Relaxed structures: R-3 MgPdF6(01-12) on R-3c Al2O3(01-12)

1 cell of MgPdF6(01-12) on 1 of Al2O3(01-12), with [2-1-10] along [2-1-10]; the film is strained by −2.3% and −3.7% in the plane and +0.6% along its normal. The learned potential PET-MAD placed the film on the substrate, for up to three pairs of terminations. DFT then relaxed up to 6 Å on each side of the interface, with the rest of the substrate held and the rest of the film rigid, and the same atoms of each slab alone.

The interface (20 Al, 36 F, 6 Mg, 30 O and 6 Pd atoms), relaxed in r2SCAN+rVV10:
98
Lattice="4.7491 0 0 0 5.1145 0 0 0 53.76" pbc="T T F"
O 3.141 1.017 7.456
O 3.983 3.575 7.458
Al 4.614 0.123 7.865
Al 2.51 2.68 7.865
O 0.93 1.597 8.371
O 1.445 4.154 8.371
Al 2.357 0.474 9.146
Al 0.019 3.032 9.147
O 3.11 2.291 9.595
O 4.014 4.849 9.596
O 1.638 0.562 10.872
O 0.736 3.118 10.873
Al 2.376 2.348 11.258
Al 4.748 4.905 11.259
O 3.829 1.233 11.966
O 3.295 3.791 11.966
Al 2.375 0.119 12.674
Al 0 2.676 12.674
O 1.647 1.909 13.029
O 0.727 4.466 13.029
O 3.102 0.206 14.374
O 4.022 2.763 14.374
Al 2.375 1.996 14.73
Al 0 4.553 14.73
O 0.92 0.881 15.438
O 1.454 3.438 15.438
Al 0 2.323 16.146
Al 2.375 4.881 16.146
O 3.102 1.556 16.501
O 4.022 4.114 16.501
O 0.727 2.411 17.846
O 1.647 4.968 17.846
Al 2.375 1.643 18.201
Al 0 4.201 18.201
O 3.83 0.529 18.897
O 3.297 3.089 18.909
Al 0 1.969 19.62
Al 2.379 4.535 19.616
O 1.646 1.206 19.982
O 0.737 3.765 20
O 4.025 2.016 21.292
O 3.114 4.636 21.305
Al 2.373 1.298 21.692
Al 0.025 3.868 21.717
O 1.478 2.72 22.445
O 0.962 0.207 22.465
Al 2.486 4.183 23.033
Al 4.695 1.689 23.075
O 4.022 3.354 23.345
O 3.185 0.793 23.565
F 1.794 4.151 24.707
F 0.317 1.68 25.231
Mg 3.137 0.691 25.627
F 4.147 4.228 25.867
Pd 0.989 3.295 26.243
F 2.579 2.282 26.557
F 1.724 4.871 26.977
F 0.238 2.723 27.875
F 4.019 0.377 28.042
F 1.755 1.053 29.198
F 2.553 3.606 29.194
Pd 3.316 0.142 29.779
Mg 0.947 2.699 29.812
F 4.085 1.771 30.363
F 0.142 4.365 30.379
F 2.581 5.041 31.546
F 1.669 2.488 31.625
F 0.16 0.648 32.803
F 4.107 3.157 32.794
Pd 0.939 2.278 33.383
Mg 3.313 4.834 33.382
F 2.517 1.393 33.973
F 1.71 3.913 33.956
F 0.206 2.069 35.14
F 4.043 4.63 35.218
F 1.732 0.185 36.388
F 2.534 2.79 36.397
Mg 0.938 1.862 36.976
Pd 3.313 4.42 36.977
F 4.085 0.941 37.55
F 0.142 3.535 37.566
F 2.581 4.211 38.734
F 1.669 1.658 38.812
F 4.107 2.327 39.982
F 0.16 4.933 39.991
Pd 0.933 1.448 40.561
Mg 3.324 3.994 40.626
F 2.486 0.542 41.198
F 1.69 3.088 41.172
F 0.136 1.22 42.285
F 4.044 3.787 42.489
F 2.53 1.877 43.703
F 1.747 4.452 43.728
Mg 0.837 0.998 44.055
Pd 3.313 3.519 44.296
F 4.126 0.03 44.9
F 0.12 2.572 44.884
F 2.584 3.268 45.99

The strained slab of R-3 MgPdF6(01-12) alone (36 F, 6 Mg and 6 Pd atoms), relaxed in r2SCAN+rVV10:
48
Lattice="4.7491 0 0 0 5.1145 0 0 0 35.84" pbc="T T F"
F 1.7 3.661 7.125
F 0.172 1.77 8.212
F 4.165 4.335 8.244
Pd 0.978 3.397 8.819
Mg 3.446 0.811 9.038
F 2.548 2.468 9.377
F 1.76 5.041 9.4
F 0.256 3.114 10.624
F 4.141 0.571 10.816
F 1.803 1.247 11.915
F 2.599 3.821 11.944
Pd 3.356 0.345 12.542
Mg 0.961 2.911 12.471
F 4.122 1.98 13.105
F 0.179 4.574 13.122
F 2.618 0.135 14.289
F 1.706 2.697 14.367
F 0.197 0.856 15.546
F 4.144 3.366 15.537
Pd 0.976 2.486 16.125
Mg 3.35 5.042 16.125
F 2.554 1.602 16.715
F 1.747 4.122 16.699
F 0.243 2.277 17.883
F 4.08 4.839 17.961
F 1.769 0.394 19.131
F 2.571 2.999 19.14
Mg 0.975 2.07 19.719
Pd 3.35 4.629 19.719
F 4.122 1.15 20.293
F 0.179 3.744 20.309
F 2.618 4.42 21.477
F 1.706 1.867 21.555
F 0.197 0.027 22.733
F 4.144 2.536 22.725
Pd 0.97 1.657 23.303
Mg 3.361 4.203 23.369
F 2.523 0.751 23.941
F 1.727 3.296 23.915
F 0.173 1.429 25.027
F 4.081 3.996 25.232
F 2.567 2.086 26.446
F 1.784 4.661 26.471
Mg 0.874 1.206 26.797
Pd 3.35 3.728 27.038
F 4.163 0.239 27.643
F 0.157 2.78 27.627
F 2.621 3.476 28.733
